Relaxed structures from a DFT study of B in place of Al paired with O in place of N at the 180° domain wall on (11-20) in wurtzite AlN

They can include metastable forms and reference structures, such as a clean host or a free molecule. Learned potentials proposed many of the starting structures, and made any amorphous part.

The defect with the wall at one place (Al119BN119O, charge +1), relaxed in r2SCAN+rVV10:
240
Lattice="9.9454 0 0 0 10.7515 0 -0.0003 2.6871 23.3518" pbc="T T T"
N 2.796 2.963 0.819
Al 4.712 2.976 0.823
N 7.769 2.962 0.82
Al 9.684 2.975 0.821
N 0.31 4.739 0.814
Al 2.225 4.727 0.82
N 5.283 4.74 0.816
Al 7.198 4.726 0.82
N 2.796 8.339 0.818
N 7.769 8.338 0.816
Al 9.684 8.35 0.818
Al 4.712 8.351 0.821
N 0.31 10.114 0.813
Al 2.225 10.103 0.821
N 5.282 10.116 0.817
Al 7.198 10.102 0.82
N 0.32 2.051 2.35
Al 2.212 2.054 2.343
Al 7.184 2.053 2.345
Al 4.698 5.642 2.344
Al 9.671 5.64 2.342
N 0.321 7.426 2.345
Al 2.212 7.429 2.342
N 5.293 7.428 2.35
Al 7.184 7.428 2.341
Al 4.698 11.018 2.344
Al 9.67 11.017 2.338
N 5.293 2.053 2.352
N 2.807 5.643 2.353
N 7.78 5.641 2.353
N 2.807 11.019 2.354
N 7.779 11.018 2.352
N 2.803 2.947 3.905
Al 4.701 2.95 3.902
N 7.775 2.945 3.908
Al 9.673 2.947 3.9
N 0.317 4.737 3.9
Al 2.215 4.739 3.9
N 5.289 4.742 3.903
Al 7.187 4.738 3.9
N 2.802 8.323 3.904
Al 4.699 8.325 3.899
N 7.774 8.322 3.902
Al 9.673 8.32 3.893
N 0.317 10.113 3.892
Al 2.215 10.115 3.9
N 5.287 10.118 3.904
Al 7.184 10.114 3.897
N 0.316 7.415 5.445
Al 2.214 7.425 5.449
Al 7.185 7.421 5.446
Al 9.67 11.004 5.431
N 0.315 2.044 5.458
Al 7.187 2.049 5.456
Al 2.215 2.051 5.45
N 5.29 2.051 5.46
N 2.803 5.633 5.46
Al 4.701 5.633 5.452
N 7.776 5.629 5.461
Al 9.675 5.624 5.45
N 5.287 7.426 5.457
N 2.801 11.01 5.464
Al 4.699 11.011 5.452
N 7.772 11.007 5.458
N 2.807 2.942 7.013
Al 4.707 2.945 7.007
N 7.775 2.936 7.027
Al 9.671 2.935 7.004
N 0.32 4.72 7.011
Al 2.219 4.737 7.005
N 5.289 4.738 7.013
Al 7.186 4.732 7.005
N 2.798 8.32 7.014
Al 4.696 8.32 7.002
N 7.768 8.314 7.008
Al 9.666 8.303 6.983
N 0.312 10.097 6.979
Al 2.21 10.108 7.004
N 5.276 10.117 7.018
Al 7.175 10.106 6.997
N 0.318 7.387 8.537
Al 9.652 10.998 8.49
N 0.324 2.007 8.564
Al 2.21 2.046 8.551
N 5.295 2.042 8.576
Al 7.194 2.043 8.584
N 2.811 5.642 8.568
Al 4.704 5.629 8.567
N 7.777 5.625 8.569
Al 9.667 5.601 8.56
Al 2.208 7.427 8.561
N 5.28 7.423 8.568
Al 7.174 7.414 8.555
N 2.774 11.008 8.597
Al 4.675 11.012 8.566
N 7.783 11.001 8.563
O 0.319 9.987 9.868
Al 9.668 8.299 10.031
N 7.835 2.927 10.133
Al 9.743 2.9 10.11
N 2.766 2.957 10.088
Al 4.685 2.96 10.089
N 0.308 4.695 10.108
Al 2.222 4.729 10.084
N 5.297 4.709 10.096
Al 7.221 4.697 10.098
N 7.778 8.345 10.072
N 2.747 8.371 10.112
Al 4.678 8.356 10.077
Al 2.12 10.119 10.113
N 5.257 10.11 10.092
Al 7.166 10.091 10.072
N 4.744 2.024 11.727
Al 7.901 1.984 11.744
Al 2.836 2.06 11.727
Al 0.411 5.671 11.717
N 2.323 5.659 11.717
Al 5.39 5.666 11.715
N 7.307 5.665 11.713
Al 2.894 7.419 11.729
N 4.808 7.431 11.709
Al 7.872 7.43 11.715
N 9.797 7.456 11.693
Al 5.381 11.041 11.717
N 7.267 11.02 11.697
N 9.864 1.841 11.789
N 2.031 11.073 11.783
B 0.561 11.276 12.14
N 9.862 10.294 13.101
Al 5.391 2.955 13.233
N 7.296 2.952 13.229
N 4.808 4.745 13.241
Al 7.875 4.75 13.238
N 9.768 4.743 13.232
Al 2.917 4.761 13.247
Al 0.443 8.395 13.194
N 2.315 8.354 13.244
Al 5.399 8.355 13.229
N 7.312 8.381 13.23
N 4.757 10.137 13.225
Al 7.912 10.169 13.202
Al 0.429 2.973 13.287
N 2.306 2.978 13.26
Al 2.873 10.133 13.263
N 9.783 7.494 14.749
Al 2.921 2.082 14.815
N 4.814 2.071 14.794
Al 7.873 2.076 14.808
N 9.771 2.09 14.818
Al 0.42 5.678 14.786
N 2.318 5.664 14.79
Al 5.399 5.657 14.795
N 7.3 5.662 14.784
Al 2.914 7.452 14.801
N 4.814 7.453 14.78
Al 7.883 7.46 14.788
N 2.319 11.044 14.806
Al 5.393 11.029 14.788
N 7.305 11.026 14.769
Al 0.435 11.073 14.826
N 7.292 2.975 16.346
N 4.807 4.765 16.341
Al 7.88 4.769 16.348
N 9.78 4.782 16.335
Al 0.426 8.349 16.338
N 2.323 8.348 16.342
Al 5.397 8.342 16.346
N 7.295 8.344 16.338
N 4.813 10.136 16.337
Al 7.875 10.135 16.341
N 9.776 10.14 16.323
Al 0.423 2.99 16.366
N 2.321 2.976 16.351
Al 5.395 2.973 16.354
Al 2.909 4.769 16.352
Al 2.916 10.137 16.358
Al 2.909 2.074 17.908
N 4.806 2.072 17.897
Al 7.88 2.075 17.904
N 9.779 2.076 17.898
Al 0.422 5.663 17.903
N 2.32 5.659 17.899
Al 5.394 5.656 17.903
N 7.293 5.657 17.896
Al 2.909 7.449 17.904
N 4.807 7.449 17.893
Al 7.881 7.449 17.899
N 9.78 7.455 17.884
Al 0.42 11.035 17.9
N 2.318 11.033 17.897
Al 5.396 11.032 17.901
N 7.295 11.032 17.889
N 4.806 4.758 19.449
N 9.779 4.761 19.446
Al 0.422 8.343 19.449
N 7.293 8.341 19.448
N 4.807 10.134 19.446
Al 7.88 10.133 19.449
N 9.778 10.135 19.442
Al 0.422 2.968 19.457
N 2.319 2.966 19.454
Al 5.394 2.966 19.455
N 7.292 2.965 19.452
Al 2.908 4.758 19.454
Al 7.88 4.758 19.452
N 2.32 8.341 19.451
Al 5.395 8.342 19.452
Al 2.908 10.133 19.454
Al 0.424 5.654 21.009
N 2.315 5.654 21.003
Al 5.397 5.653 21.01
N 7.288 5.653 21.002
Al 2.911 7.44 21.009
N 4.802 7.439 20.999
Al 7.883 7.44 21.007
N 9.774 7.44 20.996
Al 0.424 11.028 21.007
N 2.315 11.029 21.002
Al 5.397 11.028 21.009
N 7.288 11.029 20.999
Al 2.911 12.816 21.011
N 4.802 12.814 21.001
Al 7.883 12.815 21.009
N 9.774 12.815 21.001
Al 0.411 2.979 22.532
N 2.326 2.967 22.538
Al 5.383 2.979 22.533
N 7.298 2.966 22.537
Al 2.897 4.731 22.532
N 4.813 4.744 22.535
Al 7.869 4.73 22.531
N 9.784 4.743 22.533
N 2.326 8.342 22.537
N 7.299 8.341 22.536
Al 0.411 8.354 22.53
Al 5.383 8.354 22.532
Al 2.897 10.106 22.531
N 4.813 10.119 22.533
Al 7.869 10.105 22.528
N 9.784 10.118 22.53

The defect with the wall at one place (Al119BN119O, charge +1), relaxed in r2SCAN+rVV10:
240
Lattice="9.9454 0 0 0 10.7515 0 -0.0003 2.6871 23.3518" pbc="T T T"
N 2.804 2.963 0.821
Al 4.72 2.975 0.824
N 7.778 2.963 0.821
Al 9.693 2.975 0.823
N 0.318 4.739 0.816
Al 2.233 4.727 0.821
N 5.291 4.739 0.818
Al 7.207 4.727 0.822
N 2.805 8.339 0.819
N 7.778 8.339 0.819
Al 9.694 8.35 0.82
Al 4.72 8.351 0.823
N 0.319 10.114 0.815
Al 2.234 10.103 0.821
N 5.291 10.115 0.819
Al 7.207 10.103 0.823
Al 2.223 2.053 2.345
Al 7.195 2.054 2.345
Al 4.709 5.642 2.346
Al 9.681 5.64 2.345
N 0.332 7.426 2.347
Al 2.223 7.428 2.342
Al 7.195 7.429 2.343
Al 4.709 11.018 2.346
Al 9.681 11.017 2.342
N 0.331 2.051 2.353
N 5.304 2.053 2.353
N 2.817 5.642 2.354
N 7.79 5.643 2.354
N 5.304 7.428 2.351
N 2.818 11.019 2.352
N 7.79 11.019 2.354
N 2.815 2.946 3.908
Al 4.713 2.949 3.904
N 7.789 2.947 3.907
Al 9.687 2.947 3.904
N 0.329 4.738 3.903
Al 2.227 4.738 3.901
N 5.302 4.742 3.904
Al 7.2 4.74 3.901
N 2.817 8.322 3.903
Al 4.715 8.325 3.901
N 7.789 8.323 3.904
Al 9.687 8.321 3.897
N 0.331 10.114 3.897
Al 2.229 10.114 3.898
N 5.303 10.117 3.905
Al 7.2 10.115 3.901
N 0.333 7.416 5.449
Al 2.231 7.421 5.447
Al 7.203 7.425 5.449
Al 9.688 11.005 5.44
N 0.331 2.044 5.463
Al 2.23 2.047 5.453
N 5.303 2.052 5.462
Al 7.202 2.052 5.452
N 2.816 5.628 5.462
Al 4.715 5.633 5.453
N 7.79 5.633 5.46
Al 9.688 5.625 5.453
N 5.305 7.426 5.458
N 2.821 11.007 5.457
Al 4.719 11.01 5.454
N 7.79 11.01 5.461
N 2.815 2.937 7.02
Al 4.713 2.945 7.008
N 7.79 2.943 7.017
Al 9.688 2.932 7.013
N 0.33 4.72 7.015
Al 2.228 4.73 7.007
N 5.302 4.737 7.014
Al 7.2 4.739 7.006
N 2.821 8.313 7.01
Al 4.72 8.319 7.005
N 7.796 8.322 7.009
Al 9.693 8.304 6.992
N 0.337 10.1 6.991
Al 2.237 10.104 6.996
N 5.31 10.114 7.019
Al 7.208 10.111 7.006
Al 2.236 7.409 8.55
Al 9.698 10.998 8.517
N 0.334 2.019 8.588
Al 2.233 2.039 8.563
N 5.295 2.051 8.574
Al 7.194 2.054 8.556
N 2.812 5.615 8.573
Al 4.711 5.631 8.56
N 7.787 5.638 8.567
Al 9.685 5.601 8.563
N 0.335 7.394 8.55
N 5.307 7.428 8.569
Al 7.205 7.433 8.552
N 2.821 10.998 8.564
Al 4.727 11.008 8.564
N 7.817 11.012 8.572
O 0.408 9.993 9.906
Al 4.688 2.94 10.129
Al 9.654 2.885 10.138
N 7.782 2.959 10.109
N 0.322 4.681 10.139
Al 2.214 4.719 10.126
N 5.291 4.726 10.12
Al 7.185 4.746 10.111
N 2.826 8.326 10.105
Al 4.725 8.334 10.114
Al 9.692 8.3 10.073
N 7.82 8.359 10.109
Al 2.232 10.095 10.094
N 5.36 10.126 10.137
Al 7.256 10.143 10.129
N 2.778 2.916 10.151
N 5.309 2.031 11.649
Al 7.205 2.082 11.636
N 2.793 5.654 11.64
Al 4.711 5.662 11.636
N 7.778 5.663 11.632
Al 9.691 5.668 11.629
Al 2.236 7.419 11.635
N 5.298 7.425 11.64
Al 7.212 7.423 11.625
N 0.317 7.453 11.617
N 2.799 10.988 11.62
Al 4.702 11.036 11.63
N 0.192 1.836 11.725
Al 2.175 1.959 11.658
N 7.97 11.105 11.656
B 9.423 11.314 12.058
N 9.781 10.303 13.139
N 2.289 2.953 13.245
Al 0.397 8.436 13.216
Al 0.393 2.979 13.31
Al 5.39 2.981 13.282
N 7.307 2.982 13.273
Al 2.887 4.724 13.269
N 4.803 4.735 13.27
Al 7.87 4.749 13.275
N 9.787 4.744 13.259
N 2.305 8.367 13.262
Al 5.39 8.358 13.271
N 7.316 8.365 13.25
Al 2.908 10.109 13.275
N 4.827 10.125 13.265
Al 7.852 10.117 13.283
N 9.775 7.496 14.75
Al 2.908 2.073 14.797
N 4.797 2.069 14.799
Al 7.874 2.081 14.815
N 9.763 2.083 14.824
Al 0.422 5.684 14.781
N 2.31 5.66 14.787
Al 5.391 5.657 14.795
N 7.288 5.671 14.792
Al 2.903 7.448 14.789
N 4.798 7.445 14.788
Al 7.885 7.455 14.793
N 2.32 11.036 14.79
Al 5.392 11.035 14.803
N 7.287 11.042 14.791
Al 0.44 11.075 14.799
N 2.318 2.973 16.342
N 4.803 4.765 16.346
N 9.776 4.785 16.335
N 2.32 8.344 16.341
N 7.291 8.348 16.34
Al 0.425 8.353 16.34
N 4.806 10.136 16.346
N 9.778 10.145 16.314
Al 0.421 2.991 16.368
Al 5.388 2.974 16.36
N 7.286 2.977 16.353
Al 2.906 4.766 16.352
Al 7.877 4.77 16.354
Al 5.391 8.343 16.352
Al 2.91 10.134 16.355
Al 7.878 10.138 16.353
Al 2.907 2.073 17.904
N 4.804 2.071 17.9
Al 7.879 2.077 17.909
N 9.777 2.078 17.899
Al 0.42 5.664 17.903
N 2.318 5.657 17.898
Al 5.393 5.656 17.906
N 7.291 5.66 17.9
Al 2.908 7.449 17.903
N 4.806 7.448 17.896
Al 7.879 7.451 17.902
N 9.778 7.457 17.884
Al 0.42 11.036 17.896
N 2.317 11.032 17.894
Al 5.394 11.031 17.906
N 7.294 11.034 17.896
N 9.78 4.762 19.448
Al 0.423 8.344 19.449
N 9.78 10.137 19.441
Al 0.423 2.969 19.458
N 2.321 2.965 19.453
Al 5.395 2.966 19.458
N 7.293 2.966 19.456
Al 2.909 4.758 19.454
N 4.807 4.758 19.452
Al 7.881 4.759 19.455
N 2.321 8.341 19.451
Al 5.395 8.342 19.455
N 7.294 8.342 19.451
Al 2.909 10.133 19.453
N 4.807 10.134 19.451
Al 7.882 10.134 19.453
Al 0.428 5.654 21.01
N 2.319 5.654 21.005
Al 5.4 5.653 21.012
N 7.292 5.654 21.005
Al 2.914 7.44 21.01
N 4.805 7.439 21.002
Al 7.887 7.44 21.009
N 9.778 7.44 20.997
Al 0.427 11.029 21.007
N 2.318 11.029 21.002
Al 5.4 11.028 21.012
N 7.292 11.03 21.003
Al 2.914 12.816 21.011
N 4.805 12.814 21.004
Al 7.887 12.816 21.012
N 9.778 12.815 21.002
Al 0.417 2.979 22.533
N 2.332 2.967 22.538
Al 5.389 2.978 22.535
N 7.304 2.967 22.54
Al 2.903 4.731 22.533
N 4.818 4.743 22.537
Al 7.875 4.731 22.533
N 9.791 4.743 22.535
N 2.332 8.343 22.537
N 7.305 8.342 22.538
Al 0.417 8.354 22.532
Al 5.389 8.354 22.534
Al 2.902 10.107 22.531
N 4.818 10.118 22.535
Al 7.875 10.107 22.532
N 9.79 10.118 22.531

The defect with the wall at one place (Al119BN119O, charge +1), relaxed in r2SCAN+rVV10:
240
Lattice="9.9454 0 0 0 10.7515 0 -0.0003 2.6871 23.3518" pbc="T T T"
N 2.805 2.963 0.821
Al 4.72 2.975 0.824
N 7.778 2.963 0.822
Al 9.694 2.975 0.824
N 0.318 4.739 0.816
Al 2.234 4.728 0.821
N 5.291 4.739 0.818
Al 7.207 4.728 0.823
N 2.805 8.339 0.818
N 7.778 8.339 0.82
Al 9.694 8.35 0.82
Al 4.72 8.35 0.822
N 0.319 10.114 0.816
Al 2.234 10.103 0.82
N 5.292 10.114 0.819
Al 7.207 10.103 0.824
Al 2.224 2.053 2.345
Al 7.196 2.054 2.346
Al 4.71 5.642 2.345
Al 9.682 5.64 2.345
N 0.333 7.426 2.348
Al 2.224 7.428 2.342
Al 7.196 7.429 2.344
Al 4.711 11.018 2.346
Al 9.682 11.017 2.342
N 0.333 2.051 2.353
N 5.305 2.053 2.353
N 2.819 5.642 2.353
N 7.791 5.643 2.355
N 5.306 7.428 2.351
N 2.82 11.019 2.352
N 7.792 11.019 2.356
N 2.817 2.947 3.906
Al 4.716 2.95 3.903
N 7.791 2.947 3.909
Al 9.688 2.947 3.904
N 0.331 4.738 3.903
Al 2.229 4.739 3.9
N 5.304 4.742 3.904
Al 7.202 4.74 3.902
N 2.819 8.322 3.902
Al 4.717 8.325 3.901
N 7.791 8.323 3.906
Al 9.689 8.321 3.897
N 0.333 10.114 3.897
Al 2.232 10.115 3.897
N 5.305 10.118 3.905
Al 7.202 10.116 3.903
Al 2.234 7.421 5.446
Al 9.691 11.005 5.44
N 0.334 2.045 5.463
Al 2.233 2.048 5.452
N 5.307 2.053 5.461
Al 7.205 2.052 5.455
N 2.819 5.63 5.46
Al 4.718 5.634 5.453
N 7.793 5.632 5.462
Al 9.69 5.625 5.453
N 0.336 7.417 5.45
N 5.308 7.427 5.458
Al 7.206 7.425 5.451
N 2.825 11.008 5.454
Al 4.723 11.011 5.454
N 7.793 11.01 5.465
N 2.818 2.94 7.017
Al 4.717 2.947 7.006
N 7.794 2.942 7.021
Al 9.692 2.932 7.012
N 0.332 4.721 7.015
Al 2.231 4.732 7.005
N 5.305 4.739 7.014
Al 7.203 4.738 7.008
N 2.825 8.315 7.008
Al 4.724 8.321 7.005
N 7.8 8.321 7.012
Al 9.697 8.304 6.993
N 0.341 10.1 6.99
Al 2.242 10.105 6.991
N 5.316 10.116 7.019
Al 7.213 10.11 7.012
Al 2.239 7.412 8.549
Al 9.706 10.997 8.517
N 0.339 2.018 8.586
Al 2.239 2.044 8.561
N 5.301 2.053 8.571
Al 7.199 2.053 8.563
N 2.815 5.62 8.569
Al 4.715 5.633 8.562
N 7.79 5.636 8.57
Al 9.687 5.6 8.564
N 0.338 7.392 8.55
N 5.312 7.429 8.569
Al 7.21 7.433 8.558
N 2.83 11.003 8.555
Al 4.736 11.01 8.564
N 7.825 11.01 8.584
O 0.419 9.991 9.902
N 2.783 2.923 10.142
Al 4.701 2.942 10.121
N 7.777 2.946 10.121
Al 9.656 2.883 10.131
N 0.316 4.687 10.139
Al 2.218 4.727 10.117
N 5.291 4.735 10.121
Al 7.19 4.744 10.112
N 2.826 8.325 10.103
Al 4.732 8.337 10.108
N 7.82 8.35 10.118
Al 9.7 8.293 10.073
Al 2.248 10.098 10.075
N 5.362 10.135 10.137
Al 7.273 10.142 10.144
N 0.333 7.456 11.642
N 2.808 11.002 11.62
N 0.216 1.842 11.736
Al 2.171 2.001 11.678
N 5.321 2.04 11.671
Al 7.208 2.085 11.682
Al 4.698 5.649 11.665
Al 9.672 5.649 11.66
N 2.807 5.65 11.659
N 7.782 5.659 11.659
Al 2.226 7.436 11.661
N 5.296 7.439 11.665
Al 7.186 7.442 11.664
Al 4.7 11.022 11.661
N 8.011 11.073 11.736
B 9.483 11.263 12.086
N 0.203 10.29 13.035
Al 9.661 8.416 13.13
Al 2.183 10.145 13.14
N 2.772 2.945 13.174
Al 4.703 2.974 13.186
N 7.764 2.989 13.206
Al 9.665 2.991 13.222
N 0.316 4.735 13.175
Al 2.231 4.726 13.184
N 5.271 4.741 13.194
Al 7.186 4.75 13.191
N 2.759 8.383 13.185
Al 4.701 8.377 13.183
N 7.769 8.361 13.177
N 5.313 10.134 13.176
Al 7.222 10.117 13.212
Al 2.882 2.043 14.829
N 4.796 2.059 14.821
N 9.769 2.083 14.84
Al 0.412 5.693 14.812
N 2.323 5.664 14.807
Al 5.374 5.683 14.827
N 7.296 5.68 14.815
Al 2.882 7.435 14.822
N 4.796 7.448 14.806
Al 7.88 7.439 14.819
N 9.803 7.481 14.772
N 2.286 11.025 14.789
Al 0.388 11.086 14.828
Al 5.387 11.055 14.827
N 7.301 11.051 14.827
Al 7.853 2.068 14.851
N 2.309 2.971 16.346
Al 2.905 4.761 16.347
N 4.795 4.762 16.347
N 9.769 4.776 16.338
N 2.31 8.347 16.348
Al 5.39 8.347 16.343
Al 0.423 8.351 16.341
N 7.285 8.351 16.341
Al 2.9 10.13 16.338
N 4.792 10.134 16.338
N 9.768 10.137 16.328
Al 0.419 2.989 16.364
Al 5.384 2.975 16.354
N 7.274 2.984 16.36
Al 7.876 4.77 16.351
Al 7.877 10.135 16.357
Al 2.903 2.071 17.907
N 4.8 2.072 17.9
Al 7.873 2.075 17.913
N 9.772 2.077 17.9
Al 0.418 5.662 17.905
N 2.315 5.655 17.897
Al 5.39 5.657 17.908
N 7.288 5.659 17.901
Al 2.906 7.447 17.905
N 4.804 7.45 17.894
Al 7.875 7.45 17.904
N 9.774 7.454 17.887
Al 0.417 11.036 17.901
N 2.314 11.03 17.887
Al 5.387 11.031 17.904
N 7.287 11.033 17.9
N 9.777 4.76 19.449
Al 2.905 10.132 19.449
N 4.803 10.133 19.449
N 9.777 10.135 19.444
Al 0.419 2.967 19.458
N 2.317 2.964 19.453
Al 5.392 2.966 19.458
N 7.29 2.966 19.459
Al 2.906 4.757 19.454
N 4.804 4.758 19.452
Al 7.878 4.759 19.456
Al 0.42 8.342 19.45
N 2.318 8.34 19.451
Al 5.393 8.341 19.453
N 7.291 8.342 19.452
Al 7.878 10.134 19.455
Al 0.426 5.653 21.011
N 2.317 5.654 21.005
Al 5.399 5.652 21.012
N 7.29 5.654 21.006
Al 2.912 7.44 21.01
N 4.803 7.439 21.002
Al 7.885 7.44 21.01
N 9.776 7.439 20.999
Al 0.426 11.028 21.008
N 2.317 11.029 21
Al 5.398 11.027 21.01
N 7.289 11.03 21.005
Al 2.913 12.815 21.011
N 4.803 12.813 21.005
Al 7.885 12.816 21.014
N 9.775 12.814 21.004
Al 0.416 2.979 22.534
N 2.331 2.967 22.538
Al 5.388 2.978 22.535
N 7.304 2.967 22.541
Al 2.902 4.731 22.533
N 4.817 4.742 22.537
Al 7.874 4.732 22.534
N 9.79 4.743 22.536
N 2.331 8.343 22.537
N 7.304 8.342 22.539
Al 0.416 8.354 22.532
Al 5.388 8.353 22.534
Al 2.902 10.107 22.53
N 4.817 10.117 22.535
Al 7.874 10.107 22.533
N 9.79 10.118 22.533

The defect with the wall at one place (Al119BN119O, charge +1), relaxed in r2SCAN+rVV10:
240
Lattice="9.9454 0 0 0 10.7515 0 -0.0003 2.6871 23.3518" pbc="T T T"
N 2.806 2.963 0.821
Al 4.721 2.975 0.824
N 7.779 2.963 0.822
Al 9.694 2.974 0.824
N 0.319 4.738 0.817
Al 2.235 4.727 0.821
N 5.292 4.739 0.818
Al 7.207 4.727 0.823
N 2.806 8.339 0.818
N 7.779 8.339 0.82
Al 9.695 8.35 0.821
Al 4.721 8.35 0.823
N 0.32 10.114 0.816
Al 2.235 10.103 0.821
N 5.293 10.114 0.82
Al 7.208 10.103 0.824
Al 2.224 2.053 2.345
Al 7.197 2.054 2.346
Al 4.71 5.642 2.345
Al 9.683 5.64 2.345
N 0.334 7.426 2.348
Al 2.224 7.428 2.342
Al 7.197 7.429 2.344
Al 4.711 11.018 2.346
Al 9.683 11.017 2.342
N 0.333 2.051 2.353
N 5.306 2.053 2.353
N 2.819 5.642 2.353
N 7.792 5.643 2.355
N 5.306 7.428 2.351
N 2.82 11.019 2.352
N 7.792 11.019 2.356
N 2.818 2.947 3.906
Al 4.716 2.95 3.903
N 7.791 2.947 3.908
Al 9.689 2.947 3.903
N 0.331 4.738 3.903
Al 2.229 4.738 3.9
N 5.304 4.742 3.904
Al 7.202 4.74 3.902
N 2.819 8.322 3.902
Al 4.717 8.325 3.901
N 7.792 8.323 3.905
Al 9.689 8.321 3.897
N 0.333 10.114 3.897
Al 2.232 10.115 3.897
N 5.306 10.118 3.905
Al 7.203 10.115 3.903
N 0.336 7.417 5.45
Al 2.234 7.422 5.445
Al 9.691 11.005 5.439
N 0.334 2.045 5.462
Al 2.233 2.048 5.451
N 5.307 2.053 5.461
Al 7.204 2.052 5.454
N 2.819 5.63 5.46
Al 4.718 5.634 5.452
N 7.792 5.632 5.462
Al 9.69 5.625 5.453
N 5.308 7.427 5.458
Al 7.205 7.425 5.45
N 2.825 11.009 5.454
Al 4.723 11.011 5.454
N 7.793 11.01 5.465
N 2.818 2.94 7.016
Al 4.716 2.947 7.006
N 7.793 2.942 7.02
Al 9.691 2.933 7.011
N 0.332 4.721 7.015
Al 2.23 4.732 7.004
N 5.304 4.739 7.014
Al 7.202 4.738 7.008
N 2.825 8.315 7.006
Al 4.724 8.321 7.004
N 7.799 8.321 7.012
Al 9.696 8.305 6.992
N 0.341 10.1 6.99
Al 2.241 10.105 6.991
N 5.316 10.116 7.019
Al 7.212 10.11 7.011
N 0.337 7.393 8.55
Al 2.238 7.412 8.546
Al 9.704 10.997 8.515
N 0.338 2.019 8.585
Al 2.238 2.044 8.559
N 5.3 2.053 8.57
Al 7.198 2.052 8.561
N 2.814 5.62 8.569
Al 4.714 5.633 8.56
N 7.789 5.636 8.57
Al 9.686 5.6 8.563
N 5.311 7.43 8.568
Al 7.209 7.433 8.557
N 2.829 11.003 8.555
Al 4.735 11.011 8.564
N 7.823 11.01 8.583
O 0.416 9.993 9.903
N 2.782 2.924 10.14
Al 4.701 2.942 10.122
N 7.776 2.947 10.119
Al 9.655 2.882 10.131
N 0.316 4.685 10.138
Al 2.218 4.727 10.118
N 5.289 4.734 10.119
Al 7.188 4.745 10.113
N 2.825 8.326 10.099
Al 4.731 8.337 10.108
N 7.819 8.35 10.117
Al 9.7 8.293 10.074
Al 2.246 10.1 10.076
N 5.363 10.135 10.137
Al 7.273 10.143 10.146
N 0.328 7.458 11.642
N 2.802 10.999 11.621
N 0.21 1.844 11.728
Al 2.175 2.003 11.671
N 5.315 2.045 11.672
Al 7.209 2.086 11.676
N 2.8 5.646 11.659
Al 4.699 5.647 11.658
Al 9.672 5.645 11.654
N 7.775 5.653 11.661
Al 2.228 7.439 11.651
N 5.291 7.442 11.664
Al 7.188 7.442 11.658
Al 4.7 11.021 11.655
N 8.008 11.066 11.73
B 9.486 11.261 12.064
N 0.211 10.291 13.043
N 2.781 2.946 13.191
Al 4.686 2.961 13.214
N 7.769 2.981 13.227
N 0.317 4.741 13.198
Al 2.211 4.747 13.211
N 5.28 4.748 13.211
Al 7.171 4.766 13.222
N 2.779 8.379 13.193
Al 4.689 8.357 13.21
N 7.771 8.354 13.201
Al 9.645 8.392 13.158
N 5.315 10.142 13.198
Al 7.203 10.132 13.243
Al 2.168 10.164 13.168
Al 9.646 2.973 13.26
Al 2.221 2.052 14.748
N 5.258 2.065 14.746
N 2.781 5.668 14.731
Al 4.7 5.681 14.736
N 7.77 5.676 14.735
Al 9.683 5.702 14.724
Al 2.219 7.44 14.724
N 5.27 7.448 14.731
Al 7.189 7.433 14.737
N 0.301 7.49 14.691
N 2.763 11.026 14.714
Al 4.696 11.05 14.731
N 0.306 2.078 14.76
Al 7.171 2.06 14.754
N 7.76 11.053 14.754
Al 9.662 11.089 14.754
N 9.789 10.132 16.349
Al 0.415 3.007 16.394
N 2.33 2.979 16.372
Al 5.37 2.997 16.388
N 7.289 2.986 16.373
Al 2.892 4.748 16.381
Al 7.871 4.748 16.377
N 4.805 4.761 16.367
N 9.79 4.772 16.358
N 2.32 8.345 16.363
Al 0.407 8.365 16.369
Al 5.374 8.367 16.378
N 7.292 8.355 16.366
Al 2.885 10.111 16.372
N 4.799 10.132 16.36
Al 7.865 10.115 16.387
Al 2.911 2.069 17.906
N 4.8 2.068 17.905
Al 7.879 2.073 17.904
N 9.771 2.072 17.901
Al 0.423 5.664 17.904
N 2.312 5.66 17.905
Al 5.395 5.66 17.903
N 7.287 5.661 17.901
Al 2.909 7.445 17.901
N 4.799 7.446 17.9
Al 7.879 7.447 17.901
N 9.771 7.45 17.891
Al 0.424 11.038 17.898
N 2.312 11.034 17.895
Al 5.392 11.034 17.899
N 7.286 11.036 17.902
N 9.779 4.76 19.45
N 4.806 10.135 19.449
N 9.778 10.136 19.444
Al 0.422 2.968 19.46
N 2.319 2.963 19.455
Al 5.396 2.967 19.461
N 7.293 2.965 19.456
Al 2.909 4.756 19.458
N 4.807 4.759 19.452
Al 7.881 4.757 19.457
Al 0.422 8.343 19.453
N 2.319 8.34 19.451
Al 5.394 8.342 19.457
N 7.293 8.34 19.453
Al 2.908 10.131 19.454
Al 7.88 10.133 19.458
Al 0.427 5.653 21.011
N 2.318 5.654 21.006
Al 5.4 5.652 21.012
N 7.291 5.654 21.006
Al 2.913 7.44 21.01
N 4.804 7.438 21.003
Al 7.886 7.44 21.011
N 9.777 7.439 21
Al 0.427 11.027 21.009
N 2.318 11.029 21.003
Al 5.4 11.027 21.011
N 7.291 11.029 21.006
Al 2.914 12.815 21.012
N 4.805 12.814 21.006
Al 7.886 12.816 21.013
N 9.777 12.813 21.004
Al 0.417 2.978 22.534
N 2.332 2.967 22.539
Al 5.39 2.978 22.536
N 7.305 2.967 22.541
Al 2.903 4.731 22.534
N 4.819 4.742 22.537
Al 7.875 4.731 22.534
N 9.791 4.742 22.536
N 2.332 8.342 22.538
N 7.305 8.342 22.539
Al 0.417 8.354 22.533
Al 5.389 8.353 22.535
Al 2.903 10.106 22.531
N 4.819 10.117 22.535
Al 7.875 10.106 22.533
N 9.791 10.117 22.533
